Relaxed surfaces of DyV2Fe10 (Immm)

Miller indices refer to the conventional cell with roughly a = 4.7 Å, b = 8.4 Å, c = 8.5 Å. A slab's termination, or an adsorbate's site, needn't be the most stable one. Unless it was free, the lattice is the bulk crystal's, which may come from another functional.

A (011) slab (2 Dy, 20 Fe and 4 V atoms, net moment 41.7 μB), relaxed in r2SCAN with the first 11 atoms held:
26
Lattice="4.7946 0 0 2.3973 6.0275 0 0 0 26.1285" pbc="T T F"
Fe 3.596 5.904 10.681
Fe 5.993 5.904 10.681
Fe 4.795 2.066 11.54
V 2.397 3.789 11.544
Fe 4.795 4.592 12.314
Fe 2.397 1.206 12.436
Dy 0 0 13.692
Fe 1.199 3.014 13.692
Fe 3.596 3.014 13.692
Fe 4.795 4.822 14.949
Fe 2.397 1.436 15.071
Fe 1.199 2.839 7.73
Fe 3.595 2.839 7.73
Dy 4.795 5.784 7.742
Fe 4.795 1.16 9.012
Fe 2.397 4.571 9.012
V 2.397 1.989 9.821
Fe 4.795 3.731 9.817
V 4.795 2.279 15.831
Fe 2.397 3.92 15.848
Fe 1.185 0.104 16.705
Fe 3.61 0.104 16.705
Fe 2.397 2.238 17.571
V 4.795 4.09 17.676
Fe 4.795 1.612 18.283
Fe 2.397 4.675 18.301

A (001) slab (3 Dy, 30 Fe and 6 V atoms, net moment 61.2 μB), relaxed in r2SCAN with the first 13 atoms held:
39
Lattice="4.7946 0 0 0 8.347 0 0 0 27.14" pbc="T T F"
V 2.397 4.174 12.019
Fe 2.397 0 12.762
Fe 1.199 2.087 12.947
Fe 3.596 2.087 12.947
Fe 1.199 6.26 12.947
Fe 3.596 6.26 12.947
Fe 0 4.174 13.131
V 0 0 13.874
Fe 2.397 1.19 15.121
Fe 0 2.432 15.121
Dy 2.397 4.174 15.121
Fe 0 5.915 15.121
Fe 2.397 7.157 15.121
V 0 0 7.65
Fe 0 4.174 8.408
Fe 1.17 2.022 8.649
Fe 3.625 2.022 8.649
Fe 1.17 6.325 8.649
Fe 3.625 6.325 8.649
Fe 2.397 0 8.971
V 2.397 4.174 9.388
Dy 0 0 10.793
Fe 2.397 1.789 10.778
Fe 0 2.985 10.775
Fe 0 5.362 10.775
Fe 2.397 6.558 10.778
V 0 0 16.338
Fe 0 4.174 17.1
Fe 1.199 2.085 17.261
Fe 3.596 2.085 17.261
Fe 1.199 6.262 17.261
Fe 3.596 6.262 17.261
Fe 2.397 0 17.502
V 2.397 4.174 18.441
Fe 2.397 1.855 19.326
Fe 0 2.984 19.317
Fe 0 5.363 19.317
Fe 2.397 6.492 19.326
Dy 0 0 19.399

A (101) slab (6 Dy, 60 Fe and 12 V atoms, net moment 125 μB), relaxed in r2SCAN with the first 30 atoms held:
78
Lattice="8.347 0 0 0 9.9318 0 0 0 27.9367" pbc="T T F"
Fe 0 2.9 11.51
Fe 4.174 7.866 11.51
V 4.174 2.249 11.869
V 0 7.215 11.869
Fe 1.741 1.157 12.471
Fe 6.606 1.157 12.471
Fe 2.087 3.64 12.471
Fe 6.26 3.64 12.471
Fe 2.432 6.123 12.471
Fe 5.915 6.123 12.471
Fe 2.087 8.606 12.471
Fe 6.26 8.606 12.471
V 4.174 0.065 13.073
V 0 5.031 13.073
Fe 4.174 4.38 13.432
Fe 0 9.346 13.432
Dy 0 2.315 14.57
Fe 2.983 2.315 14.57
Fe 5.364 2.315 14.57
Fe 2.087 4.798 14.57
Fe 6.26 4.798 14.57
Fe 1.19 7.28 14.57
Dy 4.174 7.28 14.57
Fe 7.157 7.28 14.57
Fe 2.087 9.763 14.57
Fe 6.26 9.763 14.57
Fe 4.174 0.249 15.709
Fe 0 5.215 15.709
V 4.174 4.564 16.068
V 0 9.53 16.068
V 0 5.257 7.862
Fe 2.428 3.705 8.267
Fe 5.919 3.705 8.267
Fe 2.367 6.231 8.276
Fe 5.98 6.231 8.276
Fe 1.665 8.578 8.282
Fe 6.682 8.578 8.282
Fe 1.901 1.214 8.368
Fe 6.446 1.214 8.368
V 0 2.801 8.944
V 4.174 8.174 8.915
Fe 4.174 1.964 9.148
Fe 0 7.039 9.241
Fe 2.946 0.023 10.417
Fe 5.401 0.023 10.417
Fe 2.107 2.467 10.352
Fe 6.24 2.467 10.352
Fe 1.213 4.961 10.372
Dy 4.174 4.971 10.356
Fe 7.134 4.961 10.372
Fe 2.107 7.425 10.351
Fe 6.24 7.425 10.351
Dy 0 9.907 10.38
Fe 2.106 1.016 16.7
Fe 6.241 1.016 16.7
Fe 1.675 3.474 16.679
Fe 6.672 3.474 16.679
Fe 2.068 5.986 16.677
Fe 6.279 5.986 16.677
Fe 2.496 8.446 16.673
Fe 5.851 8.446 16.673
V 4.174 2.358 17.276
V 0 7.35 17.267
Fe 4.174 6.752 17.641
Fe 0 1.748 17.665
Fe 2.958 4.554 18.509
Fe 5.389 4.554 18.509
Fe 1.195 9.529 18.532
Fe 7.152 9.529 18.532
Fe 2.031 2.128 18.881
Fe 6.316 2.128 18.881
Dy 0 4.706 18.857
Fe 2.083 7.126 18.862
Fe 6.264 7.126 18.862
Dy 4.174 9.607 18.874
Fe 4.174 2.837 19.724
Fe 0 7.814 19.837
V 4.174 6.032 19.992

A (121) slab (4 Dy, 40 Fe and 8 V atoms, net moment 83.2 μB), relaxed in r2SCAN with the first 18 atoms held:
52
Lattice="6.4868 0 0 -2.4274 9.0643 0 0 0 27.1802" pbc="T T F"
Fe 1.351 3.568 11.865
Fe 0.558 1.203 12.11
Dy -0.655 5.735 12.11
Fe 2.588 5.735 12.11
Fe 3.825 7.901 12.355
Fe -0.207 8.712 12.913
Fe 4.567 0.86 12.954
V 3.752 3.689 13.166
Fe -0.328 2.867 13.59
Fe 1.702 7.4 13.59
V 2.08 2.045 14.014
Fe 1.264 4.875 14.226
Fe 3.611 6.087 14.267
Fe -0.421 6.898 14.825
Dy 0 0 15.07
Fe 3.243 0 15.07
Fe -1.214 4.532 15.07
Fe 4.48 2.167 15.315
Fe 0.988 5.23 7.749
V 3.632 5.004 8.335
Fe 2.176 7.367 8.419
Fe -1.914 8.505 8.427
Fe 3.093 0.121 9.021
Fe 4.427 2.321 9.066
Dy 1.261 2.416 9.117
Fe -0.25 6.86 9.143
Fe -0.72 4.474 9.465
Fe 1.535 5.418 9.978
Fe 3.803 6.678 10.079
V 5.51 0.407 10.171
Fe 3.492 4.06 10.578
Fe -1.012 8.583 10.632
V 1.408 7.801 11.098
Fe 3.034 1.559 11.242
Fe 5.394 2.758 11.274
Fe 0.446 2.982 15.877
Fe 2.811 4.181 15.936
V 1.995 7.014 16.088
Fe 2.355 1.669 16.591
Fe 4.387 6.205 16.577
V 0.315 5.345 16.946
Fe -0.454 8.121 17.073
Fe 4.286 0.327 17.273
Fe 0.059 1.277 17.574
Fe 3.601 8 18.048
Fe 1.441 3.335 18.096
Dy 4.628 3.353 18.104
Fe 2.684 5.585 18.197
Fe 1.19 7.406 18.719
V 2.083 0.674 18.803
Fe -1.196 6.404 18.823
Fe 0.675 5.07 19.471

A (010) slab (3 Dy, 30 Fe and 6 V atoms, net moment 62 μB), relaxed in r2SCAN with the first 13 atoms held:
39
Lattice="4.7946 0 0 0 8.6979 0 0 0 26.6704" pbc="T T F"
V 2.397 1.247 11.844
Fe 0 2.359 11.844
Dy 2.397 4.349 11.844
Fe 0 6.339 11.844
V 2.397 7.451 11.844
Fe 0 0 13.034
Fe 0 4.349 13.585
Fe 1.199 2.174 13.93
Fe 3.596 2.174 13.93
Fe 1.199 6.523 13.93
Fe 3.596 6.523 13.93
Fe 2.397 0 14.276
Fe 2.397 4.349 14.827
Fe 2.397 1.958 7.651
Fe 2.397 6.74 7.651
Dy 0 0 7.763
V 0 3.061 7.775
V 0 5.637 7.775
Fe 2.397 4.349 8.675
Fe 2.397 0 9.477
Fe 1.208 2.181 9.748
Fe 3.587 2.181 9.748
Fe 1.208 6.517 9.748
Fe 3.587 6.517 9.748
Fe 0 4.349 10.108
Fe 0 0 10.655
Dy 0 0 15.99
Fe 2.397 2.012 16.039
V 0 3.097 16.016
V 0 5.6 16.016
Fe 2.397 6.686 16.039
Fe 2.397 4.349 17.281
Fe 2.397 0 17.694
Fe 1.164 2.097 18.134
Fe 3.63 2.097 18.134
Fe 1.164 6.601 18.134
Fe 3.63 6.601 18.134
Fe 0 4.349 18.349
Fe 0 0 18.928

A (103) slab (5 Dy, 50 Fe and 10 V atoms, net moment 103.1 μB), relaxed in r2SCAN with the first 24 atoms held:
65
Lattice="8.347 0 0 -4.1735 8.4045 0 0 0 26.9669" pbc="T T F"
Dy 0 0 11.391
Fe 2.983 0 11.391
Fe 5.364 0 11.391
Fe -2.087 4.202 11.391
Fe 2.087 4.202 11.391
V 4.174 2.697 11.565
Fe 4.174 5.323 11.854
Fe 1.741 2.051 12.632
Fe 6.606 2.051 12.632
Fe -2.087 6.254 12.632
Fe 2.087 6.254 12.632
Fe 0 7.184 13.41
V 4.174 1.406 13.699
Dy 0 4.103 13.872
Fe 2.983 4.103 13.872
Fe 5.364 4.103 13.872
Fe -2.087 8.305 13.872
Fe 2.087 8.305 13.872
V 4.174 6.799 14.046
Fe 0 1.022 14.335
Fe 2.087 1.952 15.113
Fe 6.26 1.952 15.113
Fe -1.741 6.154 15.113
Fe 1.741 6.154 15.113
Fe -2.056 6.215 7.724
Fe 2.056 6.215 7.724
Fe 2.286 2.229 7.779
Fe 6.061 2.229 7.779
Fe 4.174 7.291 8.467
V 0 1.788 8.647
Fe 2.053 0.043 8.899
Fe 6.294 0.043 8.899
Dy 4.174 4.262 8.929
V 0 6.994 8.897
Fe -1.199 4.284 9.03
Fe 1.199 4.284 9.03
Fe 4.174 1.223 9.272
Fe -2.443 6.343 10.121
Fe 2.443 6.343 10.121
Fe 2.102 2.122 10.164
Fe 6.245 2.122 10.164
Fe 0 3.071 10.959
V 0 5.738 11.181
Fe 4.174 2.855 15.927
V 4.174 5.514 16.161
Fe 2.104 4.006 16.336
Fe 6.243 4.006 16.336
Fe -2.959 8.204 16.358
Dy 0 8.201 16.386
Fe 2.959 8.204 16.358
V 0 2.441 16.528
Fe 0 5.115 16.738
Fe -2.062 6.038 17.646
Fe 2.062 6.038 17.646
Fe 2.382 1.861 17.653
Fe 5.965 1.861 17.653
Fe 4.174 7.065 18.226
Fe -1.167 3.814 18.64
Fe 1.167 3.814 18.64
V 0 1.095 18.766
Dy 4.174 4.078 18.785
Fe -1.968 8.116 18.833
Fe 1.968 8.116 18.833
Fe 4.174 1.033 19.124
V 0 6.397 19.057

A (112) slab (4 Dy, 40 Fe and 8 V atoms, net moment 82.7 μB), relaxed in r2SCAN with the first 18 atoms held:
52
Lattice="6.4868 0 0 2.8883 8.9281 0 0 0 26.6265" pbc="T T F"
V 2.08 0.838 11.664
Fe 7.369 8.46 11.678
Fe 3.036 3.624 11.877
Fe 7.045 2.82 12.305
Fe 5.246 7.284 12.305
Fe 4.567 2.016 12.734
V 5.523 4.801 12.946
Fe 3.123 6.107 12.932
Fe 7.155 6.746 13.68
Dy 0 0 13.808
Fe 3.243 0 13.808
Fe 1.444 4.464 13.808
Fe 2.22 2.182 13.935
Fe 6.252 2.821 14.683
V 3.852 4.127 14.669
Fe 4.808 6.913 14.882
Fe 4.129 1.644 15.31
Fe 2.33 6.109 15.31
Dy 5.791 2.187 7.803
Fe 6.214 8.92 7.802
Fe 2.487 2.207 7.853
Fe 7.32 6.716 7.917
Fe 1.479 4.409 7.998
V 3.505 6.625 8.582
Fe 5.666 5.11 8.709
Fe 1.211 0.373 9.066
Fe 3.479 3.997 9.225
Fe 8.157 8.443 9.225
Fe 5.726 7.645 9.8
V 3.738 1.499 9.93
Fe 1.328 2.838 9.912
Fe 5.374 3.46 10.639
Fe 6.123 1.174 10.801
Fe 4.368 5.632 10.797
Dy 7.66 5.632 10.791
Fe 3.306 7.815 10.963
Fe 6.343 5.305 15.767
Fe 1.996 0.484 15.944
V 7.239 8.061 15.94
Fe 6.069 1.089 16.669
Dy 1.75 3.309 16.832
Fe 5.038 3.311 16.81
Fe 3.239 7.764 16.806
Fe 3.964 5.454 17.005
Fe 7.998 6.205 17.644
Fe 3.683 1.196 17.744
V 5.56 7.363 17.779
Fe 1.323 0.551 18.37
Fe 5.974 4.929 18.391
Fe 8.166 8.56 18.576
Fe 3.849 3.657 18.85
V 5.841 2.225 18.918

A (031) slab (4 Dy, 40 Fe and 8 V atoms, net moment 84.2 μB), relaxed in r2SCAN with the first 20 atoms held:
52
Lattice="4.7946 0 0 2.3973 13.698 0 0 0 25.6067" pbc="T T F"
Fe 2.397 10.297 10.654
Fe 4.795 3.518 11.039
Fe 4.795 0.909 11.454
Dy 2.397 5.414 11.645
Fe 3.596 12.263 11.645
Fe 5.993 12.263 11.645
Fe 4.795 9.919 11.837
Fe 4.795 7.309 12.251
Fe 2.397 0.531 12.637
V 2.397 8.368 12.59
Fe 1.199 2.707 12.97
Fe 3.596 2.707 12.97
Fe 4.795 4.883 13.304
V 2.397 10.743 13.35
Fe 4.795 11.802 13.689
Fe 4.795 9.193 14.104
Dy 0 0 14.295
Fe 1.199 6.849 14.295
Fe 3.596 6.849 14.295
Fe 2.397 4.505 14.487
Fe 3.603 13.638 7.753
Fe 5.986 13.638 7.753
Fe 2.397 2.076 8.115
V 4.795 7.42 8.208
Fe 2.397 8.793 8.368
Fe 2.397 6.354 8.805
Fe 1.233 4.084 8.987
Fe 3.562 4.084 8.987
Dy 4.795 10.814 9
Fe 4.795 1.701 9.135
Fe 2.397 12.692 9.583
V 2.397 0.078 9.965
Fe 4.795 5.896 10.062
Fe 3.592 8.12 10.31
Fe 5.997 8.12 10.31
V 2.397 2.464 10.706
Fe 2.397 1.884 14.922
V 4.795 2.952 15.225
Fe 2.397 8.819 15.247
Fe 3.591 10.997 15.628
Fe 5.998 10.997 15.628
Fe 4.795 13.217 15.88
V 4.795 5.369 15.992
Fe 2.397 6.318 16.367
Fe 2.397 3.672 16.743
Dy 4.795 8.397 16.86
Fe 1.158 1.325 16.988
Fe 3.636 1.325 16.988
Fe 2.397 12.755 17.124
Fe 4.795 3.488 17.644
Fe 2.397 10.349 17.592
V 4.795 11.723 17.737

A (110) slab (3 Dy, 30 Fe and 6 V atoms, net moment 61.8 μB), relaxed in r2SCAN with the first 13 atoms held:
39
Lattice="6.4868 0 0 0.6555 6.4536 0 0 0 26.6011" pbc="T T F"
V 2.635 0.701 11.828
Fe 5.043 1.626 11.828
V 0.963 2.551 11.828
Fe 2.127 4.853 11.828
Dy 5.37 4.853 11.828
Fe 3.364 3.04 13.039
Fe 0.148 0.133 13.313
Fe 4.157 0.825 13.906
Fe 5.819 2.575 13.906
Fe 1.241 4.052 13.906
Fe 3.15 5.529 13.906
Fe 1.679 1.517 14.499
Fe 5.605 5.064 14.774
Dy 0.053 0.048 7.64
Fe 3.237 0.05 7.622
Fe 0.377 3.216 7.622
V 4.409 2.274 7.897
V 2.708 4.156 7.897
Fe 5.179 4.68 8.826
Fe 1.913 1.728 9.097
Fe 4.309 0.616 9.748
Fe 5.954 2.427 9.74
Fe 1.049 4.225 9.748
Fe 3.017 5.678 9.74
Fe 3.43 3.099 10.388
Fe 0.243 0.219 10.601
Fe 3.247 0.017 16.007
V 5.676 0.96 15.974
Fe 0.345 3.229 16.007
Dy 3.584 3.238 15.981
V 1.529 5.55 15.974
Fe 1.631 1.474 17.314
Fe 5.548 5.013 17.4
Fe 4.09 0.971 18.06
Fe 5.84 2.554 18.106
Fe 1.38 3.971 18.06
Fe 3.131 5.552 18.106
Fe 0.035 0.032 18.451
Fe 3.611 3.263 18.872

A (013) slab (4 Dy, 40 Fe and 8 V atoms, net moment 83.3 μB), relaxed in r2SCAN with the first 21 atoms held:
52
Lattice="4.7946 0 0 2.3973 13.2543 0 0 0 27.0931" pbc="T T F"
V 2.397 4.352 11.587
Dy 0 0 11.778
Fe 1.199 6.627 11.778
Fe 3.596 6.627 11.778
V 4.795 8.903 11.97
Fe 4.795 11.609 12.35
Fe 4.795 4.716 12.637
Fe 2.397 10.436 12.757
Fe 1.199 2.685 13.148
Fe 3.596 2.685 13.148
Fe 2.397 8.188 13.538
Fe 2.397 0.653 13.658
Fe 4.795 7.014 13.946
V 4.795 9.721 14.325
Dy 2.397 5.369 14.517
Fe 3.596 11.997 14.517
Fe 5.993 11.997 14.517
V 4.795 1.018 14.709
Fe 4.795 3.724 15.088
Fe 2.397 10.086 15.376
Fe 2.397 2.551 15.496
Fe 1.15 5.39 7.804
Fe 3.644 5.39 7.804
Fe 4.795 3.218 8.237
V 2.397 12.174 8.832
Fe 1.168 1.214 9.099
Fe 3.627 1.214 9.099
V 2.397 3.531 9.094
Dy 4.795 7.944 9.07
Fe 2.397 6.244 9.671
Fe 4.795 5.117 10.046
Fe 4.795 12.647 10.039
Fe 3.584 10.596 10.424
Fe 6.005 10.596 10.424
Fe 4.795 2.835 10.793
Fe 2.397 8.526 10.877
Fe 2.397 1.705 11.174
Fe 3.595 8.032 15.866
Fe 5.994 8.032 15.866
Fe 2.397 0.256 16.254
Fe 4.795 5.974 16.376
Fe 2.397 12.561 16.62
V 4.795 1.786 17.19
Fe 1.216 4.013 17.218
Fe 3.578 4.013 17.218
Dy 4.795 10.728 17.226
V 2.397 6.434 17.682
Fe 2.397 8.912 17.753
Fe 2.397 1.934 18.034
Fe 4.795 7.817 18.105
Fe 4.795 5.556 18.785
Fe 2.397 4.435 19.18

A (100) slab (5 Dy, 50 Fe and 10 V atoms, net moment 103.9 μB), relaxed in r2SCAN with the first 26 atoms held:
65
Lattice="8.347 0 0 0 8.6979 0 0 0 26.1278" pbc="T T F"
Fe 1.741 0 11.266
Fe 6.606 0 11.266
V 4.174 1.247 11.266
Fe 0 1.99 11.266
Fe 1.19 4.349 11.266
Dy 4.174 4.349 11.266
Fe 7.157 4.349 11.266
Fe 0 6.708 11.266
V 4.174 7.451 11.266
Fe 2.087 2.174 12.465
Fe 6.26 2.174 12.465
Fe 2.087 6.523 12.465
Fe 6.26 6.523 12.465
Dy 0 0 13.663
Fe 2.983 0 13.663
Fe 5.364 0 13.663
Fe 4.174 2.359 13.663
V 0 3.102 13.663
Fe 2.432 4.349 13.663
Fe 5.915 4.349 13.663
V 0 5.596 13.663
Fe 4.174 6.339 13.663
Fe 2.087 2.174 14.862
Fe 6.26 2.174 14.862
Fe 2.087 6.523 14.862
Fe 6.26 6.523 14.862
Fe 1.964 2.073 7.71
Fe 6.383 2.073 7.71
Fe 1.964 6.624 7.71
Fe 6.383 6.624 7.71
Fe 2.464 4.349 8.731
Fe 5.883 4.349 8.731
Fe 4.174 2.329 8.779
Fe 4.174 6.369 8.779
Dy 0 0 8.876
Fe 2.963 0 9.017
Fe 5.384 0 9.017
V 0 3.08 8.96
V 0 5.618 8.96
Fe 2.114 2.191 10.043
Fe 6.233 2.191 10.043
Fe 2.114 6.507 10.043
Fe 6.233 6.507 10.043
Fe 1.746 0 16.043
Fe 6.601 0 16.043
V 4.174 1.262 16.012
Fe 0 1.96 16.048
Fe 0 6.738 16.048
V 4.174 7.436 16.012
Fe 1.211 4.349 16.057
Dy 4.174 4.349 16.079
Fe 7.136 4.349 16.057
Fe 2.107 2.198 17.335
Fe 6.24 2.198 17.335
Fe 2.107 6.5 17.335
Fe 6.24 6.5 17.335
Fe 3.017 0 18.184
Fe 5.33 0 18.184
V 0 3.055 18.247
V 0 5.643 18.247
Dy 0 0 18.397
Fe 2.469 4.349 18.437
Fe 5.878 4.349 18.437
Fe 4.174 2.365 18.506
Fe 4.174 6.333 18.506

A (130) slab (5 Dy, 50 Fe and 10 V atoms, net moment 103.5 μB), relaxed in r2SCAN with the first 24 atoms held:
65
Lattice="8.6979 0 0 4.3489 8.3151 0 0 0 26.472" pbc="T T F"
V 3.102 4.147 11.28
V 5.596 4.147 11.28
Dy 8.698 4.147 11.28
Fe 6.523 8.304 11.28
Fe 10.872 8.304 11.28
Fe 4.349 6.818 11.454
Fe 8.698 1.199 11.583
Fe 2.174 2.063 12.483
Fe 6.523 2.063 12.483
Fe 6.708 6.22 12.483
Fe 10.688 6.22 12.483
Fe 4.349 2.926 13.383
Fe 4.349 5.623 13.512
Fe 2.174 4.136 13.686
Fe 6.523 4.136 13.686
V 5.596 8.294 13.686
Dy 8.698 8.294 13.686
V 11.8 8.294 13.686
Fe 8.698 2.65 13.86
Fe 8.698 5.346 13.989
Fe 2.359 2.052 14.889
Fe 6.339 2.052 14.889
Fe 6.523 6.21 14.889
Fe 10.872 6.21 14.889
Fe 2.157 1.946 7.717
Fe 6.541 1.946 7.717
Fe 6.403 6.339 7.737
Fe 10.992 6.339 7.737
Fe 8.698 2.859 8.645
Fe 8.698 5.794 8.676
Fe 6.586 4.155 8.792
Fe 10.81 4.155 8.792
Fe 4.349 2.669 8.947
Dy 4.349 8.254 8.907
V 3.085 0.018 8.972
V 5.612 0.018 8.972
Fe 4.349 5.279 9.155
Fe 1.968 2.11 10.055
Fe 6.729 2.11 10.055
Fe 6.52 6.189 10.065
Fe 10.875 6.189 10.065
Fe 8.698 7.105 10.99
Fe 4.349 1.518 11.094
Fe 4.349 7.064 15.808
Fe 8.698 1.45 15.911
Dy 4.349 4.133 16.055
V 7.432 4.103 16.064
V 9.964 4.103 16.064
Fe 6.51 8.279 16.092
Fe 10.886 8.279 16.092
Fe 8.698 6.718 16.245
Fe 4.349 1.21 16.365
Fe 2.207 2.041 17.394
Fe 6.491 2.041 17.394
Fe 6.313 6.14 17.355
Fe 11.082 6.14 17.355
Fe 8.698 3.075 17.984
Fe 8.698 5.501 18.265
V 7.386 8.129 18.31
V 10.009 8.129 18.31
Dy 8.698 0.121 18.396
Fe 4.349 2.585 18.577
Fe 2.236 4.092 18.592
Fe 6.462 4.092 18.592
Fe 4.349 5.357 18.645

A (010) slab (6 Dy, 60 Fe and 12 V atoms, net moment 124.4 μB), relaxed in r2SCAN:
78
Lattice="4.7946 0 0 0 17.3957 0 0 0 27.8605" pbc="T T F"
Fe 2.397 2.109 7.697
Fe 2.397 15.281 7.731
Dy 0 17.379 7.845
V 0 3.456 7.942
V 0 13.929 7.993
Fe 2.397 4.294 8.841
Fe 2.397 13.1 8.902
Fe 2.397 8.712 9.474
Fe 2.397 17.382 9.518
Fe 1.238 6.446 9.622
Fe 3.557 6.446 9.622
Fe 1.238 10.967 9.672
Fe 3.557 10.967 9.672
Fe 1.205 2.165 9.759
Fe 3.59 2.165 9.759
Fe 1.204 15.217 9.807
Fe 3.591 15.217 9.807
Fe 0 4.373 10.155
Fe 0 13.022 10.214
Fe 0 8.711 10.49
Fe 0 17.389 10.684
Fe 0 6.381 11.737
Fe 0 2.339 11.843
Dy 2.397 4.342 11.837
V 2.397 7.456 11.768
V 2.397 9.957 11.805
Fe 0 11.025 11.802
V 2.397 1.229 11.878
Dy 2.397 13.054 11.911
Fe 0 15.046 11.905
V 2.397 16.148 11.915
Fe 0 8.706 12.948
Fe 0 17.387 13.066
Fe 0 4.356 13.539
Fe 0 13.042 13.655
Fe 1.199 2.174 13.93
Fe 3.596 2.174 13.93
Fe 1.198 6.531 13.857
Fe 3.596 6.531 13.857
Fe 1.199 10.872 13.93
Fe 3.596 10.872 13.93
Fe 1.199 15.214 14.003
Fe 3.595 15.214 14.003
Fe 2.397 8.703 14.205
Fe 2.397 17.389 14.321
Fe 2.397 4.357 14.794
Fe 2.397 13.038 14.913
V 0 5.596 15.945
Dy 0 8.691 15.949
Dy 0 0.007 16.024
Fe 2.397 2.01 16.018
V 0 3.12 15.982
Fe 2.397 6.699 15.955
Fe 2.397 10.72 16.058
V 0 11.787 16.056
V 0 14.289 16.093
Fe 2.397 15.364 16.123
Fe 2.397 4.355 17.176
Fe 2.397 13.033 17.371
Fe 2.397 8.722 17.647
Fe 2.397 17.372 17.705
Fe 1.192 2.184 18.102
Fe 3.602 2.184 18.102
Fe 1.193 6.528 18.054
Fe 3.601 6.528 18.054
Fe 1.159 10.777 18.189
Fe 3.635 10.777 18.189
Fe 1.159 15.299 18.238
Fe 3.635 15.299 18.238
Fe 0 4.363 18.343
Fe 0 13.032 18.386
Fe 0 0.055 19.019
Fe 0 8.644 18.959
V 2.397 0.893 19.918
V 2.397 7.816 19.867
Dy 2.397 4.366 20.016
Fe 0 6.464 20.129
Fe 0 2.239 20.164
